Relaxed surfaces of ScCrC2 (P63/mmc)

Miller indices refer to the conventional cell with roughly a = 3.2 Å, c = 9.0 Å. A slab's termination, or an adsorbate's site, needn't be the most stable one. Unless it was free, the lattice is the bulk crystal's, which may come from another functional.

A (0001) slab (32 C, 16 Cr and 16 Sc atoms), relaxed in r2SCAN:
64
Lattice="3.2679 0 0 0 11.3071 0 0 0 32.9106" pbc="T T F"
Sc 0 11.083 7.419
Sc 1.634 2.795 7.471
C 1.634 0.831 8.349
C 0 3.608 8.899
C 1.634 6.629 8.993
C 0 9.558 9.01
Cr 1.634 4.763 9.531
Cr 0 7.566 9.543
Cr 0 1.619 9.632
Cr 1.634 10.565 9.689
C 0 3.732 10.367
C 1.634 6.635 10.496
C 0 9.474 10.467
C 1.634 0.947 10.754
Sc 1.634 2.819 11.869
Sc 0 5.658 11.855
Sc 1.634 8.5 11.885
Sc 0 0.01 11.984
C 1.634 4.729 13.412
C 0 7.55 13.407
C 0 1.905 13.472
C 1.634 10.372 13.486
Cr 1.634 0.957 14.236
Cr 0 3.789 14.181
Cr 1.634 6.604 14.172
Cr 0 9.414 14.207
C 1.634 4.726 14.943
C 0 7.534 14.942
C 0 1.913 14.991
C 1.634 10.364 14.997
Sc 0 5.644 16.442
Sc 1.634 8.473 16.441
Sc 0 0.007 16.465
Sc 1.634 2.836 16.465
C 1.634 6.568 17.916
C 0 9.424 17.91
C 1.634 0.947 17.964
C 0 3.755 17.963
Cr 0 1.877 18.735
Cr 1.634 4.692 18.726
Cr 0 7.524 18.671
Cr 1.634 10.374 18.7
C 1.634 6.576 19.434
C 0 9.416 19.421
C 1.634 0.931 19.499
C 0 3.752 19.494
Sc 1.634 8.471 20.923
Sc 0 5.662 21.038
Sc 0 11.289 21.022
Sc 1.634 2.823 21.052
C 0 7.534 22.153
C 0 1.846 22.411
C 1.634 10.314 22.44
C 1.634 4.749 22.54
Cr 0 9.223 23.218
Cr 1.634 6.862 23.275
Cr 1.634 0.916 23.364
Cr 0 3.719 23.375
C 0 1.852 23.914
C 1.634 10.231 23.897
C 1.634 4.873 24.007
C 0 7.65 24.558
Sc 0 5.686 25.436
Sc 1.634 8.706 25.487

A (0001) slab (16 C, 8 Cr and 8 Sc atoms), relaxed in r2SCAN with the first 16 atoms held:
32
Lattice="3.2679 0 0 0 5.6535 0 0 0 31.4234" pbc="T T F"
C 1.634 0.934 11.953
C 0 3.761 11.953
Cr 0 1.878 12.717
Cr 1.634 4.705 12.717
C 1.634 0.934 13.481
C 0 3.761 13.481
Sc 0 0 14.968
Sc 1.634 2.827 14.968
C 0 1.893 16.455
C 1.634 4.719 16.455
Cr 1.634 0.949 17.219
Cr 0 3.776 17.219
C 0 1.893 17.983
C 1.634 4.719 17.983
Sc 0 0 19.471
Sc 1.634 2.827 19.471
C 0 1.859 7.579
C 1.634 4.686 7.579
Cr 1.634 0.932 8.059
Cr 0 3.759 8.059
C 0 1.88 9.057
C 1.634 4.707 9.057
Sc 1.634 2.823 10.419
Sc 0 5.65 10.419
C 1.634 0.937 20.951
C 0 3.764 20.951
Cr 0 1.88 21.724
Cr 1.634 4.706 21.724
C 1.634 0.937 22.522
C 0 3.764 22.522
Sc 0 0.007 23.91
Sc 1.634 2.834 23.91

A (10-12) slab (24 C, 12 Cr and 12 Sc atoms), relaxed in r2SCAN:
48
Lattice="3.2679 0 0 0 10.6329 0 0 0 28.4946" pbc="T T F"
C 1.634 9.855 7.738
Cr 0 3.969 7.875
C 1.634 8.505 8.172
Sc 1.634 1.393 8.278
C 1.634 5.106 8.278
Sc 0 6.872 8.267
Cr 0 9.707 8.771
C 1.634 3.753 9.028
C 0 0.773 9.835
Cr 1.634 5.408 10.251
Sc 0 2.997 10.628
C 0 6.567 10.632
Sc 1.634 8.313 10.676
C 0 10.071 10.695
Cr 1.634 0.597 11.049
C 0 5.259 11.45
C 1.634 2.245 12.233
Cr 0 6.905 12.636
Sc 1.634 4.504 13.049
C 1.634 8.057 13.05
C 1.634 0.954 13.051
Sc 0 9.826 13.054
Cr 0 2.101 13.444
C 1.634 6.767 13.856
C 0 3.754 14.639
Cr 1.634 8.42 15.051
Sc 1.634 0.695 15.441
C 0 2.464 15.445
Sc 0 6.017 15.446
C 0 9.567 15.444
Cr 1.634 3.616 15.859
C 0 8.276 16.262
C 1.634 5.262 17.045
Cr 0 9.924 17.446
C 1.634 0.45 17.8
Sc 0 2.208 17.819
C 1.634 3.954 17.863
Sc 1.634 7.524 17.867
Cr 0 5.113 18.244
C 1.634 9.748 18.66
C 0 6.768 19.466
Cr 1.634 0.814 19.724
Sc 1.634 3.649 20.228
C 0 5.416 20.216
Sc 0 9.128 20.217
C 0 2.016 20.323
Cr 1.634 6.553 20.619
C 0 0.666 20.757

A (10-10) slab (16 C, 8 Cr and 8 Sc atoms), relaxed in r2SCAN:
32
Lattice="3.2679 0 0 0 9.0053 0 0 0 27.136" pbc="T T F"
Cr 1.634 2.251 7.582
C 0 1.476 8.457
C 0 3.026 8.457
Sc 1.634 4.526 9.381
Sc 1.634 8.982 9.381
C 0 6.02 10.168
C 0 7.488 10.168
Cr 0 2.251 10.317
C 1.634 1.46 11.215
C 1.634 3.043 11.215
Cr 1.634 6.754 11.251
Sc 0 4.524 12.16
Sc 0 8.984 12.16
Cr 1.634 2.251 13.073
C 1.634 5.988 13.119
C 1.634 7.52 13.119
C 0 1.485 14.017
C 0 3.018 14.017
Cr 0 6.754 14.063
Sc 1.634 0.022 14.976
Sc 1.634 4.481 14.976
Cr 0 2.251 15.885
C 0 5.963 15.921
C 0 7.545 15.921
Cr 1.634 6.754 16.819
C 1.634 1.517 16.968
C 1.634 2.986 16.968
Sc 0 0.024 17.755
Sc 0 4.479 17.755
C 1.634 5.979 18.678
C 1.634 7.529 18.678
Cr 0 6.754 19.553

A (10-13) slab (40 C, 20 Cr and 20 Sc atoms), relaxed in r2SCAN with the first 32 atoms held:
80
Lattice="6.53 0 0 -1.624 12.3748 0 0 0 24.8453" pbc="T T F"
C 1.639 10.263 10.52
C 4.904 10.263 10.52
Sc 1.63 7.889 10.869
Sc 4.895 7.889 10.869
C 1.621 5.516 11.219
C 4.886 5.516 11.219
C 1.639 11.375 11.568
C 4.904 11.375 11.568
Cr 0.004 10.172 11.729
Cr 3.269 10.172 11.729
Sc 1.624 0.732 11.899
Sc 4.889 0.732 11.899
Cr 1.62 3.666 12.068
Cr 4.885 3.666 12.068
C -0.015 2.464 12.229
C 3.25 2.464 12.229
C 0.003 8.322 12.578
C 3.268 8.322 12.578
Sc -0.006 5.949 12.928
Sc 3.259 5.949 12.928
C -0.015 3.576 13.278
C 3.25 3.576 13.278
C 0.003 9.434 13.627
C 3.268 9.434 13.627
Cr 1.634 8.232 13.788
Cr 4.899 8.232 13.788
Sc 1.63 11.166 13.957
Sc 4.895 11.166 13.957
Cr -0.015 1.726 14.127
Cr 3.25 1.726 14.127
C 1.615 0.523 14.288
C 4.88 0.523 14.288
C -0.011 2.839 7.559
C 3.254 2.839 7.559
Cr 1.633 1.666 7.712
Cr 4.898 1.666 7.712
Sc 1.616 4.484 7.784
Sc 4.881 4.484 7.784
Cr 1.62 7.427 8.009
Cr 4.885 7.427 8.009
C -0.027 6.263 8.13
C 3.238 6.263 8.13
C 0.01 12.215 8.562
C 3.275 12.215 8.562
Sc -0.003 9.844 8.84
Sc 3.263 9.844 8.84
C -0.013 7.442 9.16
C 3.252 7.442 9.16
C 1.629 0.964 9.573
C 4.894 0.964 9.573
Cr 1.639 12.097 9.657
Cr 4.904 12.097 9.657
Sc -0.006 2.651 9.84
Sc 3.259 2.651 9.84
Cr -0.008 5.593 10.025
Cr 3.257 5.593 10.025
C 1.619 4.401 10.173
C 4.884 4.401 10.173
C 1.626 6.405 14.691
C 4.891 6.405 14.691
Sc 1.624 4.041 15.016
Sc 4.889 4.041 15.016
C 1.614 1.732 15.387
C 4.879 1.732 15.387
C 1.63 7.501 15.742
C 4.895 7.501 15.742
Cr -0.007 6.209 15.841
Cr 3.258 6.209 15.841
Sc -0.002 9.255 16.025
Sc 3.263 9.255 16.025
Cr -0.004 12.219 16.114
Cr 3.261 12.219 16.114
C 1.627 10.923 16.444
C 4.892 10.923 16.444
C -0.009 4.549 16.462
C 3.256 4.549 16.462
Sc -0.016 2.151 16.906
Sc 3.249 2.151 16.906
C 1.629 12.194 17.113
C 4.894 12.194 17.113

A (10-11) slab (32 C, 16 Cr and 16 Sc atoms), relaxed in r2SCAN with the first 26 atoms held:
64
Lattice="6.53 0 0 1.6353 9.4393 0 0 0 25.4748" pbc="T T F"
C 1.621 8.598 11.041
C 4.886 8.598 11.041
C 3.25 0.617 11.499
C 6.515 0.617 11.499
C 1.633 3.735 11.498
C 4.898 3.735 11.498
Sc 3.259 6.895 11.499
Sc 6.524 6.895 11.499
C 1.633 5.193 11.957
C 4.898 5.193 11.957
Cr 3.263 4.181 12.627
Cr 6.528 4.181 12.627
Sc 1.624 1.752 12.848
Sc 4.889 1.752 12.848
Cr 1.62 8.761 13.07
Cr 4.885 8.761 13.07
C 3.25 7.75 13.74
C 6.515 7.75 13.74
C 3.263 2.887 14.198
C 6.528 2.887 14.198
Sc 1.624 6.047 14.198
Sc 4.889 6.047 14.198
C 3.25 9.208 14.198
C 6.515 9.208 14.198
C 3.263 4.345 14.656
C 6.528 4.345 14.656
Sc 1.638 3.457 7.57
Sc 4.903 3.457 7.57
Cr 3.256 0.986 7.779
Cr 6.521 0.986 7.779
C 3.244 9.425 8.375
C 6.509 9.425 8.375
C 3.27 4.636 8.722
C 6.535 4.636 8.722
C 1.624 1.491 8.813
C 4.889 1.491 8.813
Sc 1.624 7.729 8.827
Sc 4.889 7.729 8.827
C 3.266 6.058 9.138
C 6.531 6.058 9.138
Cr 1.64 5.04 9.95
Cr 4.905 5.04 9.95
Sc 3.262 2.609 10.163
Sc 6.527 2.609 10.163
Cr 1.625 0.178 10.387
Cr 4.89 0.178 10.387
Cr 1.622 3.338 15.272
Cr 4.887 3.338 15.272
Sc 3.261 0.859 15.667
Sc 6.526 0.859 15.667
Cr 3.259 7.868 15.704
Cr 6.524 7.869 15.704
C 1.626 6.838 16.548
C 4.891 6.838 16.547
C 1.628 8.246 16.661
C 4.892 8.245 16.661
C 1.647 2.108 16.866
C 4.913 2.108 16.866
Sc 3.256 5.215 16.867
Sc 6.521 5.215 16.867
C 1.626 3.565 17.298
C 4.891 3.564 17.298
Cr 3.264 2.567 17.941
Cr 6.528 2.567 17.941

A (10-14) slab (24 C, 12 Cr and 12 Sc atoms), relaxed in r2SCAN:
48
Lattice="3.2679 0 0 0 14.4549 0 0 0 24.8876" pbc="T T F"
Cr 1.634 2.296 7.52
C 0 1.101 7.559
Sc 1.634 13.933 8.014
C 1.634 4.299 8.105
Sc 1.634 6.759 8.159
C 1.634 9.167 8.29
C 0 12.178 8.572
Cr 1.634 10.905 8.658
C 1.634 3.305 9.24
Cr 0 4.565 9.186
C 0 6.512 9.738
Sc 0 1.652 9.786
Sc 0 8.874 9.796
C 0 11.251 9.786
Cr 0 13.2 10.364
C 1.634 14.403 10.358
C 0 5.502 10.968
Cr 1.634 6.706 10.992
Sc 1.634 3.844 11.556
C 1.634 8.643 11.585
Sc 1.634 11.06 11.568
C 1.634 13.453 11.559
Cr 1.634 0.946 12.126
C 0 2.172 12.114
C 1.634 7.696 12.773
Cr 0 8.922 12.761
C 0 1.225 13.302
Sc 0 6.024 13.331
C 0 10.87 13.328
Sc 0 13.263 13.32
Cr 0 3.162 13.895
C 1.634 4.366 13.919
C 0 9.92 14.529
Cr 1.634 11.124 14.523
Sc 1.634 0.994 15.092
C 1.634 3.356 15.149
Sc 1.634 8.216 15.101
C 1.634 13.072 15.101
C 0 6.563 15.647
Cr 1.634 5.303 15.701
Cr 0 13.418 16.229
C 1.634 12.146 16.316
C 0 0.701 16.598
Sc 0 3.109 16.729
C 0 5.569 16.782
Sc 0 10.39 16.873
C 1.634 8.767 17.329
Cr 0 7.572 17.367

A (20-23) slab (72 C, 36 Cr and 36 Sc atoms), relaxed in r2SCAN with the first 58 atoms held:
144
Lattice="6.53 0 0 -1.624 19.9104 0 0 0 26.636" pbc="T T F"
C 1.626 19.424 11.187
C 4.891 19.424 11.187
Cr -0.01 8.576 11.289
Cr 3.255 8.576 11.289
Sc 1.63 11.013 11.399
Sc 4.895 11.013 11.399
Cr 0.004 13.45 11.508
Cr 3.269 13.45 11.508
C 1.633 2.602 11.61
C 4.898 2.602 11.61
C 1.621 7.483 11.816
C 4.886 7.483 11.816
Sc -0.006 5.734 12.038
Sc 3.259 5.734 12.038
C 1.633 3.985 12.261
C 4.898 3.985 12.261
C 1.621 8.865 12.467
C 4.886 8.865 12.467
Cr 1.626 17.928 12.569
Cr 4.891 17.928 12.569
Sc 1.624 0.455 12.678
Sc 4.889 0.455 12.678
Cr -0.002 2.892 12.788
Cr 3.263 2.892 12.788
C 0.003 11.955 12.889
C 3.268 11.955 12.889
C -0.009 16.835 13.095
C 3.256 16.835 13.095
Sc 1.63 15.086 13.318
Sc 4.895 15.086 13.318
C 0.003 13.337 13.541
C 3.268 13.337 13.541
C -0.009 18.217 13.747
C 3.256 18.217 13.747
Cr 1.62 7.37 13.848
Cr 4.885 7.37 13.848
Sc -0.006 9.807 13.958
Sc 3.259 9.807 13.958
Cr 1.634 12.244 14.067
Cr 4.899 12.244 14.067
C -0.002 1.396 14.169
C 3.263 1.396 14.169
C -0.015 6.277 14.375
C 3.25 6.277 14.375
Sc 1.624 4.528 14.598
Sc 4.889 4.528 14.598
C -0.002 2.779 14.82
C 3.263 2.779 14.82
C -0.015 7.659 15.026
C 3.25 7.659 15.026
Cr -0.01 16.722 15.128
Cr 3.255 16.722 15.128
Sc 1.63 19.159 15.237
Sc 4.895 19.159 15.237
Cr 1.628 1.686 15.347
Cr 4.893 1.686 15.347
C 1.633 10.749 15.449
C 4.898 10.749 15.449
Cr -0.011 0.289 7.529
Cr 3.254 0.289 7.529
C -0.01 19.13 8.039
C 3.256 19.13 8.039
C -0.006 14.375 8.063
C 3.259 14.375 8.063
Sc 1.63 17.428 8.238
Sc 4.895 17.428 8.238
C -0.003 15.764 8.333
C 3.262 15.764 8.333
C 1.616 0.608 8.659
C 4.882 0.608 8.659
Cr 1.617 9.731 8.804
Cr 4.882 9.731 8.804
Sc 0.001 12.262 8.871
Sc 3.266 12.262 8.871
Cr 1.629 14.645 9.064
Cr 4.894 14.645 9.064
C -0.013 3.891 9.299
C 3.252 3.891 9.299
C -0.034 8.646 9.271
C 3.231 8.646 9.271
Sc 1.615 6.921 9.492
Sc 4.88 6.921 9.492
C -0.014 5.275 9.604
C 3.251 5.275 9.604
C -0.015 10.067 9.897
C 3.25 10.067 9.897
Sc -0.012 1.711 10
Sc 3.253 1.711 10
Cr 0.001 19.095 10.076
Cr 3.266 19.095 10.076
Cr 1.62 4.134 10.295
Cr 4.885 4.134 10.295
C 1.642 13.106 10.344
C 4.907 13.106 10.344
C 1.626 18.007 10.535
C 4.891 18.007 10.535
Sc -0.005 16.278 10.788
Sc 3.26 16.278 10.788
C 1.639 14.528 11.027
C 4.904 14.528 11.027
C 1.62 15.635 15.61
C 4.885 15.635 15.61
Sc -0.001 13.875 15.854
Sc 3.264 13.875 15.854
C 1.636 12.139 16.113
C 4.901 12.139 16.113
C 1.618 17.055 16.298
C 4.883 17.055 16.297
Cr -0.015 6.161 16.381
Cr 3.25 6.161 16.381
Sc 1.625 8.598 16.502
Sc 4.89 8.598 16.502
Cr -0.004 11.04 16.607
Cr 3.261 11.04 16.607
C 1.632 0.198 16.742
C 4.897 0.198 16.742
C 1.626 5.047 17.049
C 4.891 5.047 17.05
Sc 0.002 3.352 17.133
Sc 3.267 3.352 17.133
C 1.652 1.622 17.365
C 4.917 1.622 17.365
Cr 1.632 15.504 17.575
Cr 4.897 15.504 17.575
C 1.619 6.398 17.653
C 4.884 6.398 17.653
Cr 0 0.536 17.835
Cr 3.265 0.536 17.835
Sc -0.007 17.895 17.767
Sc 3.258 17.895 17.767
C -0.002 9.526 17.991
C 3.263 9.526 17.991
C -0.001 14.375 18.299
C 3.264 14.375 18.299
Sc 1.635 12.708 18.415
Sc 4.9 12.708 18.415
C 0.013 10.959 18.626
C 3.278 10.959 18.626
C 0.002 15.768 18.574
C 3.267 15.768 18.574
Sc -0.013 7.413 18.956
Sc 3.252 7.413 18.956
Cr 1.631 9.886 19.083
Cr 4.896 9.886 19.083

A (20-21) slab (64 C, 32 Cr and 32 Sc atoms), relaxed in r2SCAN with the first 54 atoms held:
128
Lattice="6.53 0 0 1.6353 18.2315 0 0 0 27.7167" pbc="T T F"
Cr 1.62 10.096 11.642
Cr 4.885 10.096 11.642
Sc 3.259 16.914 11.762
Sc 6.524 16.914 11.762
Cr 3.263 5.501 11.882
Cr 6.528 5.501 11.882
C 1.633 13.789 12.23
C 4.898 13.789 12.23
Sc 1.624 3.131 12.461
Sc 4.889 3.131 12.461
C 3.25 9.195 12.455
C 6.515 9.195 12.455
C 1.633 15.298 12.467
C 4.898 15.298 12.467
C 3.25 10.705 12.692
C 6.515 10.705 12.692
Cr 3.25 0.761 13.04
Cr 6.515 0.761 13.04
Sc 1.624 7.579 13.16
Sc 4.889 7.579 13.16
Cr 3.263 14.397 13.279
Cr 6.528 14.397 13.279
C 3.263 4.453 13.627
C 6.528 4.453 13.627
C 3.263 5.963 13.864
C 6.528 5.963 13.864
Sc 1.624 12.027 13.858
Sc 4.889 12.027 13.858
C 3.25 18.092 13.852
C 6.515 18.092 13.852
C 1.615 1.37 14.089
C 4.88 1.37 14.089
Cr 3.25 9.657 14.437
Cr 6.515 9.657 14.437
Sc 1.624 16.475 14.557
Sc 4.889 16.475 14.557
Cr 1.628 5.062 14.677
Cr 4.893 5.062 14.677
C 3.263 13.349 15.025
C 6.528 13.349 15.025
C 1.615 8.756 15.25
C 4.88 8.756 15.25
Sc 3.254 2.692 15.256
Sc 6.519 2.692 15.256
C 3.263 14.859 15.262
C 6.528 14.859 15.262
C 1.615 10.266 15.487
C 4.88 10.266 15.487
Cr 1.614 0.322 15.835
Cr 4.879 0.322 15.835
Sc 3.254 7.14 15.955
Sc 6.519 7.14 15.955
Cr 1.628 13.958 16.074
Cr 4.893 13.958 16.074
Cr 3.27 1.63 7.641
Cr 6.535 1.63 7.641
C 1.635 0.73 8.337
C 4.9 0.73 8.337
C 1.634 2.265 8.58
C 4.899 2.265 8.58
Cr 3.263 10.436 8.963
Cr 6.528 10.436 8.963
Sc 1.635 17.356 8.997
Sc 4.9 17.356 8.997
C 3.265 15.794 9.545
C 6.53 15.794 9.545
Sc 3.267 3.59 9.708
Sc 6.532 3.59 9.708
C 1.627 9.55 9.691
C 4.892 9.55 9.691
C 3.261 14.387 9.65
C 6.526 14.387 9.65
C 1.627 11.083 9.909
C 4.893 11.083 9.909
Cr 1.634 1.203 10.301
Cr 4.899 1.203 10.301
Sc 3.262 7.982 10.399
Sc 6.527 7.982 10.399
Cr 1.63 14.9 10.541
Cr 4.895 14.9 10.541
C 1.631 4.937 10.717
C 4.896 4.937 10.717
Sc 3.258 12.495 10.928
Sc 6.523 12.495 10.928
C 1.629 6.394 10.954
C 4.894 6.394 10.954
C 3.259 0.296 11.057
C 6.524 0.296 11.057
C 3.26 1.837 11.3
C 6.525 1.837 11.3
C 1.618 3.993 16.418
C 4.883 3.993 16.418
Sc 3.25 11.583 16.645
Sc 6.515 11.583 16.645
C 1.618 5.542 16.661
C 4.883 5.542 16.661
C 1.621 17.649 16.762
C 4.886 17.649 16.762
C 3.246 0.873 17.011
C 6.511 0.873 17.011
Cr 1.604 9.209 17.207
Cr 4.869 9.209 17.207
Sc 3.261 16.053 17.328
Sc 6.526 16.053 17.328
Cr 3.243 4.632 17.413
Cr 6.508 4.632 17.413
C 1.626 12.886 17.821
C 4.891 12.886 17.821
Sc 1.611 2.242 18.007
Sc 4.876 2.242 18.007
C 1.642 14.441 18.033
C 4.907 14.441 18.033
C 3.24 8.336 18.176
C 6.505 8.336 18.176
C 3.241 9.802 18.354
C 6.506 9.802 18.354
Sc 1.608 6.724 18.707
Sc 4.873 6.724 18.707
Cr 3.258 13.54 18.768
Cr 6.523 13.54 18.768
C 3.242 3.576 19.132
C 6.507 3.576 19.132
Sc 1.61 11.126 19.332
Sc 4.875 11.126 19.332
C 3.241 5.115 19.373
C 6.506 5.115 19.373
Cr 1.605 4.217 20.069
Cr 4.87 4.217 20.069

A (10-11) slab (64 C, 32 Cr and 32 Sc atoms), relaxed in r2SCAN:
128
Lattice="6.53 0 0 -3.2593 18.8786 0 0 0 25.6966" pbc="T T F"
Sc 1.643 3.449 7.604
Sc 4.908 3.449 7.604
Cr -0.004 1.005 7.813
Cr 3.261 1.005 7.814
Cr -1.623 10.297 7.752
Cr 1.642 10.297 7.753
C 1.612 0.007 8.413
C 4.877 0.007 8.413
C 0.006 9.318 8.36
C 3.271 9.318 8.36
C 0.011 4.585 8.779
C 3.276 4.585 8.779
Sc 1.643 7.661 8.821
Sc 4.908 7.661 8.821
C 0.007 10.801 8.789
C 3.272 10.802 8.789
Sc -0.006 17.2 8.841
Sc 3.259 17.2 8.841
C 1.628 1.505 8.852
C 4.893 1.505 8.852
C -1.634 14.173 9.024
C 1.631 14.173 9.024
C 0.011 6.005 9.16
C 3.276 6.005 9.16
C -1.635 15.582 9.159
C 1.63 15.582 9.159
Cr 1.647 5.003 10.006
Cr 4.912 5.003 10.006
Sc -1.629 12.085 9.973
Sc 1.636 12.085 9.973
Cr -0.002 14.537 9.985
Cr 3.263 14.537 9.985
Sc 0.003 2.606 10.215
Sc 3.268 2.606 10.215
Cr 1.632 0.195 10.429
Cr 4.897 0.195 10.429
Cr 0.007 9.58 10.376
Cr 3.272 9.58 10.376
C 1.635 8.558 10.992
C 4.9 8.558 10.992
C -0.003 18.047 11.066
C 3.262 18.047 11.066
C -1.635 10.05 11.439
C 1.63 10.05 11.439
Sc -0.002 6.868 11.489
Sc 3.263 6.868 11.489
C 0.011 13.163 11.453
C 3.276 13.163 11.453
Sc -1.638 16.359 11.517
Sc 1.627 16.359 11.517
C -0.006 0.628 11.551
C 3.259 0.628 11.552
C 1.633 3.721 11.573
C 4.899 3.721 11.573
C 1.632 5.188 12.014
C 4.897 5.188 12.014
C 0.007 14.634 11.952
C 3.272 14.634 11.952
Cr -1.629 13.614 12.586
Cr 1.636 13.614 12.586
Cr -0.005 4.181 12.681
Cr 3.26 4.181 12.681
Sc -0.006 11.192 12.78
Sc 3.259 11.192 12.78
Sc 1.624 1.751 12.916
Sc 4.889 1.751 12.916
Cr 1.624 8.762 13.015
Cr 4.889 8.762 13.015
Cr -0.012 18.208 13.11
Cr 3.253 18.208 13.11
C -0.014 7.755 13.683
C 3.251 7.755 13.683
C -1.648 17.187 13.744
C 1.617 17.187 13.744
C -0.015 9.221 14.123
C 3.25 9.221 14.123
C -1.64 12.314 14.145
C 1.625 12.314 14.145
Sc 1.621 6.074 14.208
Sc 4.886 6.074 14.208
Sc -0.003 15.462 14.179
Sc 3.262 15.462 14.179
C -1.652 18.659 14.243
C 1.613 18.659 14.243
C -0.012 2.892 14.258
C 3.253 2.892 14.258
C -1.638 13.774 14.631
C 1.627 13.774 14.631
C -0.016 4.384 14.705
C 3.249 4.384 14.705
Cr 1.611 3.363 15.321
Cr 4.876 3.363 15.321
Cr -0.014 12.748 15.268
Cr 3.251 12.748 15.268
Sc -1.65 10.337 15.481
Sc 1.615 10.337 15.481
Sc -0.018 0.857 15.724
Sc 3.247 0.857 15.724
Cr -0.029 7.94 15.69
Cr 3.236 7.94 15.69
Cr -1.639 17.284 15.711
Cr 1.626 17.284 15.712
C 1.608 6.937 16.536
C 4.873 6.937 16.536
C -0.006 16.239 16.538
C 3.259 16.239 16.538
C -0.007 17.648 16.673
C 3.258 17.648 16.673
C -0.01 11.438 16.845
C 3.255 11.438 16.845
C 1.611 2.141 16.908
C 4.876 2.141 16.908
Sc -0.024 5.282 16.876
Sc 3.241 5.282 16.876
C 1.608 8.357 16.917
C 4.873 8.358 16.917
Sc -1.635 14.621 16.856
Sc 1.63 14.621 16.856
C 1.613 3.624 17.336
C 4.878 3.625 17.336
C 0.006 12.936 17.284
C 3.271 12.936 17.284
Cr -0.024 2.645 17.944
Cr 3.241 2.645 17.944
Cr -1.643 11.937 17.883
Cr 1.622 11.937 17.883
Sc -0.025 9.494 18.093
Sc 3.24 9.494 18.093
